Relaxed surfaces of Ba3O2 (I41md)

Miller indices refer to the conventional cell with roughly a = 7.9 Å, c = 12.2 Å. A slab's termination, or an adsorbate's site, needn't be the most stable one. Unless it was free, the lattice is the bulk crystal's, which may come from another functional.

A (105) slab (48 Ba and 32 O atoms), relaxed in r2SCAN+rVV10 with the first 21 atoms held:
80
Lattice="7.7572 0 0 -3.8786 20.315 0 0 0 36.0794" pbc="T T F"
Ba 3.879 1.632 15.925
Ba 0 3.595 16.05
O 3.879 9.426 16.134
Ba 3.879 11.901 16.628
O 3.879 6.25 17.125
Ba 2.042 7.988 17.111
Ba 5.715 7.988 17.111
Ba 0 18.047 17.141
O -1.663 16.144 17.207
O 1.663 16.144 17.207
Ba 0 14.542 18.235
O 3.879 2.021 18.444
Ba 3.879 16.504 18.361
Ba 3.879 4.495 18.938
Ba 2.042 0.583 19.421
Ba 5.715 0.583 19.421
O 0 19.16 19.435
O -1.663 8.739 19.517
O 1.663 8.739 19.517
Ba 0 10.642 19.452
Ba 0 7.136 20.545
Ba 0 7.603 7.857
Ba 0 4.069 8.912
O 1.46 6.031 8.95
O 6.297 6.031 8.95
Ba 3.879 6.087 9.498
O 0 9.031 9.941
Ba 3.879 20.112 10.098
Ba -1.873 10.51 10.191
Ba 1.873 10.51 10.191
Ba 3.879 16.551 11.021
O -2.412 18.492 11.154
O 2.412 18.492 11.154
O 0 4.111 11.407
Ba 0 6.647 11.351
Ba 0 18.614 11.657
O 0 1.047 12.267
Ba 1.809 2.718 12.432
Ba 5.948 2.718 12.432
O 2.236 10.872 12.606
O 5.522 10.872 12.606
Ba 3.879 12.796 12.634
O 3.879 16.47 13.527
Ba 3.879 19.125 13.522
Ba 3.879 9.178 13.572
Ba 0 11.083 13.771
Ba 3.879 5.161 14.839
Ba -2.042 15.412 14.793
Ba 2.042 15.412 14.793
O 2.222 3.265 14.929
O 5.535 3.265 14.929
O 3.879 13.654 14.929
Ba 3.879 9.082 20.651
O 0 14.973 20.746
Ba 0 17.412 21.291
O 0 11.727 21.724
O 1.648 1.368 21.809
O 6.109 1.368 21.809
Ba 0 3.271 21.78
Ba -1.845 13.5 21.757
Ba 1.845 13.5 21.757
Ba 3.879 1.752 22.915
Ba 3.879 20.06 22.862
O 0 7.541 23.104
Ba 0 10.064 23.526
O 0 4.505 24.105
Ba 1.814 6.218 24.132
Ba 5.943 6.218 24.132
O -2.099 13.91 24.164
O 2.099 13.91 24.164
Ba 3.879 15.836 24.621
O 0 0.351 25.399
Ba 3.879 12.473 25.442
Ba 0 14.343 25.421
Ba 0 2.773 25.901
Ba -2.038 19.273 26.375
Ba 2.038 19.273 26.375
O 3.879 17.717 26.565
O 3.879 14.503 26.744
Ba 3.879 16.018 28.407

A (114) slab (24 Ba and 16 O atoms), relaxed in r2SCAN+rVV10 with the first 15 atoms held:
40
Lattice="10.9704 0 0 5.4852 12.5282 0 0 0 26.3256" pbc="T T F"
O 14.889 11.42 11.303
O 12.146 4.814 11.491
Ba 13.713 6.769 11.793
Ba 12.415 11.556 11.803
Ba 9.672 5.164 11.874
O 9.794 2.754 12.627
O 7.052 8.677 12.816
Ba 1.298 2.891 13.128
Ba 5.485 10.632 13.117
Ba 9.526 9.027 13.198
O 9.404 6.617 13.952
O 6.661 0.011 14.14
Ba 8.228 1.966 14.442
Ba 4.187 0.361 14.523
Ba 6.929 6.753 14.452
Ba 4.802 6.058 8.163
Ba 12.496 4.093 9.116
Ba 15.04 10.031 9.241
O 3.849 4.286 9.279
Ba 8.052 11.777 9.268
O 6.499 10.136 9.425
O 4.448 7.672 10.019
Ba 6.945 7.978 10.469
Ba 9.457 1.348 10.551
O 7.088 1.188 10.787
Ba 5.444 2.967 10.794
O 9.867 10.419 15.083
O 12.228 3.918 15.457
Ba 10.982 6.002 15.735
Ba 3.862 4.305 15.816
Ba 12.27 10.797 15.968
O 3.472 1.888 16.579
O 7.258 7.949 16.82
Ba 1.073 2.018 17.033
O 5.171 5.933 17.073
Ba 4.823 8.274 17.221
Ba 8.755 10.057 17.238
O 10.723 11.691 17.605
Ba 7.298 5.834 18.123
Ba 5.021 1.26 18.411

A (213) slab (24 Ba and 16 O atoms), relaxed in r2SCAN+rVV10 with the first 15 atoms held:
40
Lattice="8.1666 0 0 3.6842 16.9499 0 0 0 26.2857" pbc="T T F"
Ba 4.06 13.318 11.577
Ba 0.824 3.466 11.74
O 8.699 5.971 11.917
O 4.616 6.35 12.011
O 10.279 14.755 12.291
Ba 4.907 8.649 13.02
Ba 7.05 0.148 13.125
Ba 2.967 0.29 13.16
O 2.512 2.752 13.513
Ba 4.459 4.356 13.55
Ba 8.542 7.019 14.207
Ba 8.991 14.116 14.37
O 8.699 16.621 14.547
O 0.932 0.05 14.641
O 6.595 8.456 14.922
Ba 10.608 11.659 8.391
Ba 4.006 15.823 8.394
O 11.049 14.002 9.196
Ba 4.192 2.546 9.264
Ba 6.141 10.67 9.645
O 8.539 11.803 9.803
O 2.737 3.978 10.267
Ba 8.746 14.312 10.289
Ba 2.696 6.369 10.434
O 3.653 11.058 10.44
Ba 6.751 6.622 10.538
O 6.841 8.999 11.282
Ba 9.271 10.198 11.484
Ba 1.174 2.438 15.632
Ba 6.746 10.957 15.594
Ba 2.746 11.267 16.101
O 10.616 13.948 16.393
Ba 4.499 15.234 16.358
Ba 4.952 0.745 16.734
O 4.77 10.104 16.807
Ba 5.342 7.885 16.983
O 8.608 11.72 16.954
O 3.201 2.412 17.067
Ba 9.006 13.56 18.25
Ba 3.342 4.09 18.536

A (111) slab (30 Ba and 20 O atoms), relaxed in r2SCAN+rVV10 with the first 17 atoms held:
50
Lattice="10.9704 0 0 -5.4852 13.2859 0 0 0 28.193" pbc="T T F"
Ba -2.743 7.105 11.871
O 4.309 12.162 12.444
O 6.661 5.358 12.799
Ba -4.187 12.57 12.763
Ba 4.187 5.867 12.896
Ba 0 3.217 13.12
O 3.919 8.274 13.693
O 1.567 1.47 14.048
Ba 1.444 8.683 14.012
Ba 4.041 1.979 14.145
Ba 2.743 12.615 14.369
O 4.309 4.386 14.942
Ba 6.784 4.795 15.261
O 1.176 10.868 15.297
Ba -1.298 11.378 15.394
Ba 5.485 8.728 15.618
O 3.919 0.499 16.191
Ba -1.288 8.369 7.872
Ba 5.785 6.012 8.354
Ba -3.862 11.267 8.764
O -1.693 10.409 9.005
Ba -1.255 4.492 9.133
Ba 2.598 1.8 9.614
O 7.402 5.034 9.647
O -0.904 6.916 9.84
O 1.18 0.005 10.303
Ba 9.599 0.428 10.397
Ba 1.413 7.168 10.366
Ba 0.003 11.06 10.643
O 9.501 2.824 11.073
Ba 6.979 3.333 11.404
O 1.573 9.323 11.579
Ba 4.084 9.77 11.674
Ba 1.468 1.093 16.593
O 5.312 6.536 16.63
Ba 3.049 5.291 16.788
Ba -1.561 7.715 16.826
O 8.346 5.567 17.406
Ba -1.145 3.603 17.496
O 1.515 3.38 17.645
O -1 10.261 17.576
O 7.35 8.603 17.84
Ba 1.459 10.459 17.818
Ba 5.475 1.012 18.06
O 1.744 12.768 18.546
Ba 6.474 6.483 18.726
Ba -2.935 10.527 19.002
O -0.621 1.977 19.311
Ba 3.82 13.182 19.689
Ba 1.471 2.873 19.99

A (111) slab (48 Ba and 32 O atoms), relaxed in r2SCAN+rVV10 with the first 17 atoms held:
80
Lattice="10.9704 0 0 -5.4852 13.2859 0 0 0 35.6868" pbc="T T F"
Ba 5.485 8.728 15.618
O 3.919 0.499 16.191
Ba 1.444 0.907 16.51
O 7.052 6.981 16.546
Ba -1.444 7.49 16.643
Ba 2.743 4.84 16.867
O -1.176 9.897 17.439
O 1.176 3.093 17.795
Ba 1.298 10.306 17.759
Ba -1.298 3.602 17.892
Ba 5.485 0.953 18.116
O -1.567 6.01 18.688
Ba 6.929 6.418 19.008
O 1.567 12.491 19.044
Ba 4.041 13.001 19.141
Ba -2.743 10.351 19.365
O 9.794 2.122 19.937
Ba -1.149 8.309 7.698
Ba 5.722 5.879 8.211
Ba -3.884 11.063 8.797
Ba -1.32 4.355 8.944
O -1.723 10.171 9.045
Ba 2.641 1.642 9.534
O 7.362 5.08 9.644
O -0.847 6.734 9.59
O -4.32 13.186 10.234
Ba 9.572 0.392 10.262
Ba 1.406 7.063 10.349
Ba -0.083 10.918 10.705
O 9.434 2.792 10.977
Ba 6.948 3.304 11.37
Ba -2.858 6.963 11.394
O 1.533 9.212 11.626
Ba 4.008 9.79 11.677
O 4.211 12.254 12.349
Ba -4.278 12.576 12.733
O 6.663 5.35 12.815
Ba 4.205 5.876 12.933
Ba -0.022 3.183 13.022
O 3.907 8.3 13.716
O 1.529 1.454 14.026
Ba 4.02 1.994 14.141
Ba 1.44 8.658 14.076
Ba 2.681 12.649 14.331
O 4.316 4.392 14.961
Ba 6.82 4.803 15.232
O 1.168 10.884 15.291
Ba -1.309 11.387 15.402
O 6.729 8.621 20.197
Ba 1.283 2.471 20.264
Ba 4.273 9.141 20.33
Ba 0.025 6.466 20.56
O 3.877 11.534 21.179
O 1.463 4.655 21.459
Ba 3.991 5.039 21.456
Ba 1.447 11.921 21.511
Ba 8.355 2.568 21.991
O 4.267 7.352 22.055
O 6.826 0.798 22.814
Ba 4.346 1.305 22.815
Ba 6.714 8 22.787
Ba 5.331 11.906 23.376
O 3.853 3.633 23.577
Ba 1.423 4.22 24.002
Ba 2.948 8.293 23.999
O 5.178 9.561 24.091
Ba -1.65 10.854 24.306
O -2.746 8.7 24.889
O 4.442 0.086 24.978
Ba -1.194 6.766 24.984
O 1.478 6.499 25.053
O -3.762 11.71 25.336
Ba 6.908 0.333 25.355
Ba 5.422 4.191 25.463
O 7.17 2.669 25.997
Ba 6.364 9.555 26.237
Ba 2.49 0.405 26.398
O -0.662 5.169 26.806
Ba 9.23 3.108 27.187
Ba 1.467 6.036 27.418

A (110) slab (18 Ba and 12 O atoms), relaxed in r2SCAN+rVV10:
30
Lattice="8.1666 0 0 -0.7983 8.1275 0 0 0 32.646" pbc="T T F"
Ba 7.398 3.813 8.351
O 6.939 1.611 8.795
Ba 7.362 7.947 9.69
Ba 4.952 1.663 10.217
O 6.029 4.102 10.421
Ba 4.002 5.551 10.813
O 5.309 7.705 11.069
Ba 7.715 4.1 12.305
O 3.708 5.938 13.346
Ba 5.71 7.495 13.524
Ba 1.763 7.574 13.621
O -0.308 6.112 13.753
Ba 3.605 3.999 14.895
O 1.297 7.823 16.122
Ba 0.015 5.651 16.244
Ba 0.414 1.587 16.402
O 1.696 3.759 16.524
Ba 3.205 8.062 17.751
O 0.091 2.048 18.893
Ba 2.162 3.51 19.025
Ba 6.109 3.431 19.122
O 4.107 1.874 19.3
Ba 8.115 0.036 20.341
O 5.708 3.641 21.576
Ba 4.401 1.487 21.833
O 6.428 0.039 22.225
Ba 4.553 5.727 22.429
Ba 7.761 3.883 22.956
O 6.54 5.675 23.851
Ba 6.999 7.876 24.295

A (112) slab (18 Ba and 12 O atoms), relaxed in r2SCAN+rVV10 with the first 10 atoms held:
30
Lattice="8.1666 0 0 0 10.9704 0 0 0 26.4482" pbc="T T F"
Ba 4.459 5.485 11.964
Ba 0.376 8.228 11.964
O 2.512 3.919 12.313
O 6.595 9.794 12.313
Ba 7.05 1.298 12.561
Ba 2.967 1.444 12.561
O 5.015 1.176 14.055
O 0.932 1.567 14.055
Ba 1.223 4.041 14.484
Ba 5.306 9.672 14.484
Ba 4.438 2.887 8.116
Ba 0.355 10.826 8.116
Ba 6.976 6.846 8.594
Ba 2.893 6.867 8.594
O 3.119 4.488 9.016
O 7.203 9.225 9.016
O 0.845 6.58 10.038
O 4.928 7.133 10.038
Ba 1.052 4.113 10.326
Ba 5.136 9.6 10.326
Ba 0.874 0.086 16.05
Ba 4.957 2.657 16.05
O 2.929 3.945 16.381
O 7.012 9.768 16.381
Ba 3.165 6.605 16.567
Ba 7.248 7.108 16.567
O 0.989 5.986 17.583
O 5.072 7.727 17.583
Ba 1.453 3.874 18.391
Ba 5.536 9.839 18.391

A (215) slab (36 Ba and 24 O atoms), relaxed in r2SCAN+rVV10 with the first 27 atoms held:
60
Lattice="13.6764 0 0 -2.6766 13.4119 0 0 0 27.8807" pbc="T T F"
O 9.595 2.066 11.759
Ba 7.33 6.267 11.764
Ba 6.05 13.104 11.791
Ba 2.424 6.985 11.898
Ba -0.905 13.14 11.87
O 2.443 2.164 11.971
O 1.261 9.22 12.041
Ba 4.863 2.742 12.395
O 13.289 0.637 12.822
Ba 2.575 11.229 12.836
Ba 0.73 2.706 13.749
O 0.318 11.918 13.744
Ba -0.549 9.543 13.775
Ba 9.501 3.425 13.883
Ba 6.172 9.58 13.855
O 8.338 5.66 14.026
O 6.843 12.015 13.955
Ba 9.262 12.593 14.38
Ba 9.651 7.668 14.821
O 4.013 10.488 14.807
O 7.395 8.357 15.728
Ba 5.13 12.558 15.734
Ba -0.428 6.019 15.839
Ba 6.527 5.983 15.76
O 0.243 8.454 15.94
Ba 0.224 13.276 15.868
O 1.738 2.099 16.011
Ba 1.294 6.551 7.994
O 2.294 8.69 8.63
Ba 4.255 9.792 8.622
Ba 5.026 5.265 8.946
O -0.417 7.325 9.413
Ba 1.945 3.056 9.736
Ba 0.249 9.598 9.746
O 2.748 5.346 9.779
Ba 8.39 3.227 9.873
Ba 9.025 10.607 10.036
O 9.178 5.336 10.543
O 8.13 12.586 10.649
Ba 11.551 6.069 10.653
O 6.175 4.18 10.795
Ba 11.866 1.359 10.879
Ba 2.651 9.02 16.312
Ba 3.043 4.236 16.633
O 11.104 7.046 16.614
Ba 7.064 2.883 17.672
O 0.724 4.608 17.72
Ba 0.049 2.279 17.784
O 5.06 4.322 17.914
Ba -1.373 8.977 17.878
Ba 7.384 9.516 17.864
O 6.065 11.557 17.956
O 7.789 5.498 18.052
Ba 10.302 5.75 18.558
Ba 9.97 0.163 18.839
O 7.688 0.764 18.777
O -1.22 7.025 19.277
Ba 4.002 12.106 19.317
Ba 5.891 5.825 19.516
Ba 0.647 5.873 19.85

A (103) slab (18 Ba and 12 O atoms), relaxed in r2SCAN+rVV10 with the first 10 atoms held:
30
Lattice="7.7572 0 0 -3.8786 13.1149 0 0 0 25.0194" pbc="T T F"
Ba 0 0.64 11.479
O -2.215 11.893 11.879
O 2.215 11.893 11.879
O 0 5.091 12.006
Ba 0 7.613 12.056
Ba 0 12.45 12.951
Ba 1.836 3.847 13.22
Ba 5.921 3.847 13.22
Ba 3.879 10.496 13.173
O 0 2.139 13.541
Ba 0 7.725 7.958
Ba 3.878 1.405 8.647
O -1.573 6.19 8.858
O 1.573 6.19 8.859
O 0 12.329 9.127
Ba 0 4.471 9.508
Ba 3.879 6.412 9.649
Ba -1.839 10.833 9.658
Ba 1.839 10.833 9.658
O 0 9.231 10.062
Ba 3.878 6.63 15.309
O 3.879 11.621 15.515
Ba 0 0.921 15.67
O 2.186 4.618 15.674
O 5.57 4.618 15.673
O 3.878 8.802 16.355
Ba -2.071 10.276 16.63
Ba 2.07 10.276 16.631
Ba 0 5.265 16.687
Ba 3.878 3.205 16.818

A (314) slab (36 Ba and 24 O atoms), relaxed in r2SCAN+rVV10 with the first 22 atoms held:
60
Lattice="8.1666 0 0 -0.7983 23.3977 0 0 0 27.0965" pbc="T T F"
O 5.015 9.259 11.575
O 0.932 9.625 11.711
Ba 3.366 3.338 12.121
Ba 0.376 16.598 12.063
Ba 7.45 3.475 12.172
O 6.994 5.881 12.799
O 6.595 17.946 12.935
Ba 1.622 0.235 13.023
Ba 0.775 7.471 13.016
Ba 1.223 11.797 12.973
O 1.331 2.704 13.48
O 5.414 3.07 13.616
Ba 4.858 10.043 13.969
Ba 7.05 20.18 14.027
Ba 2.967 20.317 14.077
O 2.512 22.724 14.704
O 2.911 11.391 14.84
Ba 5.257 0.916 14.921
Ba 5.706 5.242 14.878
Ba 5.306 17.077 14.929
O 5.015 19.547 15.386
O 0.932 19.913 15.521
Ba 6.812 16.518 8.38
Ba 2.644 16.907 8.518
Ba 0.495 6.2 8.56
Ba 1.084 13.352 9.095
Ba 1.727 0.999 9.257
O 0.79 15.716 9.592
O 7.028 18.524 9.638
O 7.19 7.459 9.723
O 4.656 16.256 9.721
Ba 0.056 20.604 9.722
Ba 7.099 9.854 10.224
Ba 2.996 9.966 10.269
O -0.683 23.018 10.422
Ba 4.966 23.313 10.622
O 2.562 12.424 10.825
Ba 5.323 6.764 11.118
Ba 4.466 14.089 11.062
Ba 5.048 18.425 11.068
O 3.263 1.048 11.17
Ba 1.239 3.269 15.9
Ba 3.313 13.616 16.004
Ba 7.567 14.172 16.009
O 7.373 4.425 16.665
Ba 1.811 10.514 16.917
O 1.166 12.866 16.917
O 6.951 16.563 16.879
Ba 1.365 22.011 16.94
Ba 1.108 18.193 17.214
O 5.487 13.658 17.455
Ba 7.857 6.662 17.763
Ba 4.85 20.043 17.812
O 2.571 20.194 17.932
O 4.02 10.02 18.056
Ba 5.899 11.363 18.329
Ba 5.797 3.716 18.47
O 5.718 6.081 18.574
Ba 5.709 15.741 18.742
Ba 3.963 7.711 18.816
